Relaxed structures from a DFT study of Ge on Al's site next to O on N's site in AlN (P63mc)

They can include metastable forms and reference structures, such as a clean host or a free molecule. Learned potentials proposed many of the starting structures, and made any amorphous part.

A periodic cell (Al79GeN79O, charge +2), relaxed in r2SCAN:
160
Lattice="-12.4284 0 0 6.2142 -5.3816 9.9578 -1.5535 13.4541 0" pbc="T T T"
Al -12.466 1.814 0.002
Al -9.285 1.814 0.003
Al -6.206 1.801 0.001
Al -3.117 1.801 0.001
Al -10.875 4.489 0
Al -7.766 4.49 0.003
Al -4.661 4.488 0.008
Al -1.557 4.487 0.001
Al -9.321 7.172 -0.001
Al -6.216 7.175 0.007
Al -3.109 7.171 0.003
Al -10.877 9.825 0.002
Al -1.553 9.825 0.002
Al -7.765 9.863 0.001
Al -4.665 9.862 0.002
Al -9.287 12.579 0.001
Al -3.143 12.579 0.001
O -10.875 -0.897 1.871
N -7.784 -0.892 1.892
N -4.661 -0.894 1.894
N -1.538 -0.892 1.892
N -9.326 1.776 1.892
N -6.217 1.793 1.899
N -3.105 1.792 1.898
N 0.004 1.776 1.892
N -10.876 4.478 1.899
N -7.771 4.482 1.903
N -4.66 4.485 1.906
N -1.552 4.48 1.899
N -9.325 7.177 1.901
N -6.216 7.177 1.91
N -3.104 7.178 1.903
N 0 7.176 1.898
N -10.888 9.879 1.893
N -7.772 9.87 1.902
N -4.658 9.87 1.903
N -1.541 9.879 1.893
Al -7.758 0.904 2.501
Al -4.661 0.901 2.492
Al -1.565 0.904 2.501
Al -10.876 0.976 2.518
Al -9.321 3.596 2.493
Al -6.213 3.59 2.492
Al -3.108 3.589 2.492
Al -0.003 3.596 2.493
Al -10.876 6.275 2.49
Al -7.77 6.278 2.492
Al -4.66 6.279 2.493
Al -1.553 6.275 2.491
Al -9.316 8.963 2.491
Al -6.215 8.97 2.492
Al -3.113 8.963 2.492
Al 0 8.955 2.5
Al -10.807 11.622 2.517
Al -1.622 11.622 2.517
Al -7.759 11.66 2.49
Al -4.67 11.66 2.491
N -9.336 -1.784 4.373
N -6.22 -1.789 4.386
N -3.102 -1.789 4.386
N 0.013 -1.784 4.374
N -7.77 0.897 4.39
N -4.661 0.897 4.388
N -1.553 0.897 4.39
N 1.552 0.881 4.374
N -9.325 3.58 4.388
N -6.216 3.587 4.393
N -3.106 3.586 4.391
N 0.001 3.58 4.387
N -7.772 6.279 4.399
N -4.659 6.281 4.4
N -1.552 6.277 4.39
N 1.551 6.276 4.389
N -9.328 8.976 4.388
N -6.215 8.974 4.398
N -3.101 8.976 4.389
N -0.001 8.97 4.389
Al -7.765 -0.89 4.986
Al -4.661 -0.893 4.979
Al -1.557 -0.889 4.987
Al 1.552 -0.895 5.008
Al -9.317 1.793 4.988
Al -6.212 1.793 4.981
Al -3.11 1.795 4.982
Al -0.007 1.795 4.989
Al -7.77 4.478 4.972
Al -4.659 4.479 4.972
Al -1.553 4.482 4.979
Al 1.551 4.482 4.979
Al -9.33 7.177 4.971
Al -6.215 7.176 4.963
Al -3.1 7.177 4.972
Al -0.001 7.171 4.98
Al -7.774 9.872 4.972
Al -4.657 9.872 4.972
Al -1.549 9.863 4.985
Al 1.548 9.863 4.985
N -6.217 -3.585 6.88
N -3.105 -3.585 6.88
N 0.001 -3.582 6.878
N 3.105 -3.582 6.877
N -7.773 -0.899 6.878
N -4.661 -0.898 6.877
N -1.55 -0.898 6.879
N 1.553 -0.896 6.886
N -6.216 1.791 6.879
N -3.106 1.791 6.881
N 0.003 1.79 6.88
N 3.103 1.79 6.88
N -7.771 4.481 6.882
N -4.66 4.482 6.882
N -1.552 4.483 6.879
N 1.552 4.483 6.879
N -9.325 7.178 6.881
N -6.215 7.176 6.892
N -3.104 7.178 6.882
N 0 7.178 6.88
Al -7.781 6.271 7.405
Al -4.649 6.272 7.405
Al -6.215 8.984 7.406
Al -6.216 -1.786 7.463
Al -3.106 -1.786 7.464
Al -0.001 -1.791 7.48
Al 3.106 -1.792 7.479
Al -7.77 0.896 7.469
Al -4.66 0.896 7.467
Al -1.552 0.898 7.472
Al 1.551 0.898 7.482
Al -6.215 3.579 7.459
Al -3.101 3.582 7.463
Al 0 3.585 7.47
Al 3.099 3.583 7.465
Al -1.548 6.274 7.461
Al 1.547 6.275 7.461
Al -3.101 8.975 7.46
Al -0.001 8.971 7.467
Al 3.1 8.975 7.459
N -4.662 -4.501 9.375
N -1.553 -4.484 9.364
N 1.553 -4.486 9.366
N 4.659 -4.484 9.364
N -6.211 -1.799 9.366
N -3.112 -1.799 9.367
N -0.001 -1.792 9.374
N 3.106 -1.793 9.373
N -4.66 0.896 9.368
N -1.555 0.898 9.371
N 1.552 0.9 9.376
N 4.659 0.897 9.368
N -6.215 3.588 9.365
N -3.111 3.595 9.368
N -0.001 3.588 9.371
N 3.109 3.594 9.369
N -7.753 6.288 9.376
N -4.677 6.288 9.376
N -1.561 6.277 9.366
N 1.559 6.276 9.367
Ge -6.215 7.176 9.826
Al -6.215 1.782 9.956
Al -0.001 7.177 9.952

A periodic cell (Al79GeN79O), relaxed in r2SCAN:
160
Lattice="-12.4284 0 0 6.2142 -5.3816 9.9578 -1.5535 13.4541 0" pbc="T T T"
Al -12.47 1.823 0.023
Al -9.335 1.777 0.009
Al -3.119 1.806 0.003
Al -10.882 4.476 0.003
Al -7.766 4.463 0.001
Al -9.298 7.126 0.011
Al -6.206 7.167 0
Al -4.646 9.873 0.001
Al -1.535 9.885 0.006
Al -6.177 12.562 0.011
Al -3.125 12.581 0.023
Ge -12.355 12.538 0.084
N -7.792 -0.915 1.862
N -4.668 -0.894 1.91
N -1.583 -0.887 1.919
N -9.339 1.789 1.908
N -6.23 1.78 1.891
N -3.119 1.798 1.902
N -0.027 1.819 1.919
N -10.879 4.486 1.904
N -7.772 4.479 1.901
N -4.666 4.481 1.901
N -1.558 4.498 1.894
N -9.315 7.167 1.91
N -6.21 7.172 1.901
N -3.105 7.181 1.9
N 0.01 7.191 1.889
N -10.868 9.891 1.858
N -7.762 9.862 1.894
N -4.662 9.871 1.903
N -1.551 9.884 1.903
N -10.969 -0.841 2.056
Al -10.91 0.948 2.544
Al -7.785 0.884 2.479
Al -4.67 0.898 2.491
Al -1.568 0.905 2.507
Al -9.325 3.588 2.493
Al -6.223 3.576 2.479
Al -3.105 3.591 2.482
Al -0.011 3.607 2.501
Al -10.872 6.281 2.491
Al -7.761 6.274 2.495
Al -4.658 6.277 2.486
Al -1.545 6.289 2.478
Al -9.318 8.972 2.476
Al -6.212 8.965 2.49
Al -3.106 8.978 2.482
Al 0.006 8.986 2.477
Al -10.91 11.679 2.481
Al -7.778 11.655 2.478
Al -4.678 11.661 2.503
Al -1.611 11.665 2.542
N -9.331 -1.791 4.384
N -6.225 -1.795 4.382
N -3.118 -1.796 4.4
N -0.024 -1.8 4.429
N -7.776 0.889 4.382
N -4.665 0.896 4.39
N -1.556 0.896 4.404
N 1.547 0.923 4.431
N -9.319 3.592 4.393
N -6.223 3.576 4.374
N -3.094 3.581 4.376
N 0 3.596 4.399
N -7.755 6.28 4.397
N -4.65 6.272 4.39
N -1.536 6.28 4.372
N 1.562 6.281 4.389
N -9.325 8.973 4.378
N -6.214 8.962 4.394
N -3.106 8.979 4.377
N 0.005 8.977 4.378
Al -4.658 4.459 4.941
Al -3.083 7.184 4.943
Al -7.777 -0.901 4.979
Al -4.671 -0.899 4.98
Al -1.57 -0.897 5.001
Al 1.541 -0.889 4.975
Al -9.318 1.801 4.992
Al -6.221 1.786 4.974
Al -3.11 1.792 4.982
Al -0.011 1.806 5.001
Al -7.764 4.486 4.98
Al -1.553 4.491 4.981
Al 1.557 4.489 4.985
Al -9.313 7.179 4.976
Al -6.2 7.17 4.988
Al 0.011 7.18 4.974
Al -7.77 9.864 4.975
Al -4.662 9.864 4.982
Al -1.553 9.862 4.987
Al 1.554 9.871 4.978
N -4.652 4.431 6.82
N -3.058 7.192 6.822
N -6.211 -3.596 6.875
N -3.109 -3.596 6.883
N 0.006 -3.594 6.884
N 3.11 -3.586 6.877
N -7.77 -0.899 6.878
N -4.665 -0.905 6.88
N -1.56 -0.905 6.894
N 1.551 -0.896 6.88
N -6.215 1.785 6.875
N -3.102 1.779 6.877
N -0.003 1.795 6.894
N 3.114 1.799 6.889
N -7.759 4.491 6.882
N -1.548 4.484 6.882
N 1.564 4.487 6.884
N -9.3 7.18 6.877
N -6.163 7.151 6.912
N 0.021 7.177 6.87
Al -4.566 6.222 7.349
Al -6.205 3.583 7.445
Al -6.218 -1.799 7.47
Al -3.113 -1.802 7.475
Al 0 -1.799 7.467
Al 3.104 -1.792 7.468
Al -7.765 0.896 7.47
Al -4.657 0.89 7.467
Al -1.552 0.888 7.478
Al 1.556 0.898 7.469
Al -3.092 3.57 7.475
Al 0.009 3.589 7.474
Al 3.117 3.593 7.476
Al -7.749 6.284 7.481
Al -1.53 6.278 7.474
Al 1.571 6.283 7.471
Al -6.214 8.96 7.481
Al -3.104 8.962 7.45
Al 0.007 8.965 7.469
Al 3.109 8.971 7.473
O -4.022 5.896 9.019
N -6.184 3.617 9.35
N -1.575 -4.524 9.354
N 1.555 -4.484 9.368
N 4.643 -4.471 9.375
N -4.719 -4.427 9.384
N -6.229 -1.779 9.368
N -3.112 -1.809 9.375
N -0.001 -1.814 9.37
N 3.105 -1.785 9.369
N -4.656 0.886 9.368
N -1.533 0.865 9.375
N 1.563 0.893 9.37
N 4.669 0.913 9.369
N -3.047 3.495 9.375
N 0.028 3.577 9.37
N 3.128 3.597 9.375
N -7.814 6.304 9.386
N -1.46 6.275 9.374
N 1.573 6.283 9.37
Al -0.01 -3.61 9.948
Al -6.199 1.805 9.948
Al -4.584 4.434 9.918
Al -1.526 4.47 9.946
Al -3.05 7.131 9.92
Al 1.548 -0.9 9.957
Al 4.655 -0.881 9.955
Al 3.112 1.801 9.956

A periodic cell (Al79GeN79O, charge -2), relaxed in r2SCAN:
160
Lattice="-12.4284 0 0 6.2142 -5.3816 9.9578 -1.5535 13.4541 0" pbc="T T T"
Al -10.892 4.456 0.009
Al -12.42 7.183 0.001
Al -9.317 7.153 0.009
Al -4.637 9.898 0.005
Al -6.183 12.563 0.016
Al -12.412 1.683 0.069
Al -2.991 12.601 0.064
Ge -12.734 12.753 0.258
N -7.785 -0.912 1.889
N -4.678 -0.891 1.912
N -9.358 1.778 1.904
N -6.239 1.78 1.893
N -3.119 1.798 1.907
N -10.884 4.493 1.912
N -7.772 4.477 1.895
N -4.667 4.48 1.888
N -1.568 4.506 1.905
N -9.321 7.169 1.904
N -6.211 7.174 1.89
N -3.11 7.181 1.893
N 0.001 7.199 1.901
N -10.869 9.882 1.883
N -7.767 9.867 1.9
N -4.664 9.874 1.908
N -1.551 9.901 1.899
N -1.602 -0.894 1.977
N -0.033 1.845 1.985
Al -7.803 0.882 2.492
Al -4.673 0.898 2.491
Al -1.563 0.902 2.53
Al -9.336 3.578 2.483
Al -6.221 3.574 2.468
Al -3.108 3.59 2.483
Al -0.019 3.618 2.519
Al -10.879 6.285 2.49
Al -7.765 6.272 2.475
Al -4.659 6.276 2.472
Al -1.554 6.294 2.481
Al -9.324 8.971 2.477
Al -6.213 8.969 2.479
Al -3.1 8.984 2.473
Al -0.001 9.003 2.493
Al -7.779 11.665 2.489
Al -4.689 11.668 2.512
Al -10.926 0.926 2.607
Al -10.884 11.664 2.554
Al -1.604 11.683 2.61
N 1.541 -0.893 2.754
N -6.204 -1.788 4.383
N -3.142 -1.788 4.406
N -7.778 0.891 4.399
N -4.667 0.898 4.398
N -1.566 0.906 4.434
N -9.319 3.604 4.382
N -6.213 3.572 4.362
N -3.103 3.588 4.385
N -0.016 3.63 4.424
N -7.756 6.274 4.372
N -4.655 6.267 4.372
N -1.547 6.288 4.381
N 1.553 6.281 4.383
N -9.316 8.95 4.365
N -6.213 8.966 4.377
N -3.11 8.955 4.365
N 0.002 8.973 4.395
N -9.212 -1.859 4.486
N -0.118 -1.854 4.518
N 1.543 1.028 4.519
Al 1.554 -0.899 4.755
Al -7.761 4.477 4.948
Al -4.665 4.467 4.949
Al -7.744 -0.908 5.024
Al -4.674 -0.9 4.998
Al -1.596 -0.897 5.029
Al -9.313 1.822 5.022
Al -6.223 1.786 4.978
Al -3.117 1.798 4.995
Al -0.023 1.836 5.029
Al -1.565 4.505 4.995
Al 1.558 4.494 4.994
Al -9.316 7.173 4.958
Al -6.205 7.173 4.958
Al -3.1 7.179 4.95
Al 0.007 7.179 4.987
Al -1.569 9.841 5.018
Al 1.574 9.843 5.012
Al -7.778 9.869 4.955
Al -4.651 9.871 4.953
N -6.227 -3.592 6.833
N -3.076 -3.581 6.829
N 1.554 -0.898 6.825
N -7.756 4.457 6.826
N -4.663 4.455 6.833
N -9.314 7.183 6.835
N -3.083 7.186 6.835
N 0.007 -3.615 6.91
N 3.106 -3.61 6.9
N -7.745 -0.895 6.917
N -4.669 -0.909 6.901
N -1.576 -0.885 6.921
N -6.21 1.785 6.88
N -3.118 1.794 6.894
N -0.021 1.817 6.924
N 3.129 1.805 6.914
N -1.562 4.495 6.897
N 1.567 4.495 6.897
N -6.182 7.16 6.856
N 0.015 7.167 6.887
Al 0.014 -1.789 7.422
Al 3.093 -1.791 7.431
Al 1.554 0.881 7.423
Al -6.214 3.584 7.448
Al -7.765 6.26 7.409
Al -4.616 6.252 7.378
Al -6.201 8.986 7.402
Al -6.214 -1.828 7.516
Al -3.113 -1.809 7.49
Al -7.759 0.893 7.49
Al -4.665 0.884 7.482
Al -1.562 0.902 7.491
Al -3.112 3.587 7.488
Al 0.006 3.607 7.488
Al 3.124 3.598 7.488
Al -1.546 6.289 7.489
Al 1.588 6.295 7.504
Al -3.112 8.964 7.459
Al 0.008 8.958 7.49
Al 3.116 8.963 7.475
O -4.188 6 9.088
N -4.638 -4.267 9.201
N -7.915 6.156 9.213
N -1.568 -4.511 9.358
N 1.549 -4.482 9.385
N 4.631 -4.465 9.354
N -6.231 -1.818 9.408
N -3.094 -1.782 9.387
N -0.001 -1.805 9.353
N 3.1 -1.788 9.357
N -4.663 0.883 9.38
N -1.545 0.895 9.386
N 1.552 0.889 9.352
N 4.67 0.901 9.385
N -3.088 3.544 9.386
N -6.193 3.598 9.35
N 0.017 3.603 9.383
N 3.11 3.57 9.384
N -1.51 6.292 9.386
N 1.582 6.31 9.4
Al -0.013 -3.601 9.944
Al -1.545 -0.902 9.948
Al 1.549 -0.904 9.934
Al 0.012 1.8 9.942
Al 3.102 1.785 9.946
Al -4.644 4.488 9.949
Al 4.671 4.495 9.947
Al -3.119 -3.597 9.95
Al 3.107 -3.581 9.951
Al 4.661 -0.909 9.956
Al -1.546 4.49 9.956
Al -3.11 7.158 9.954
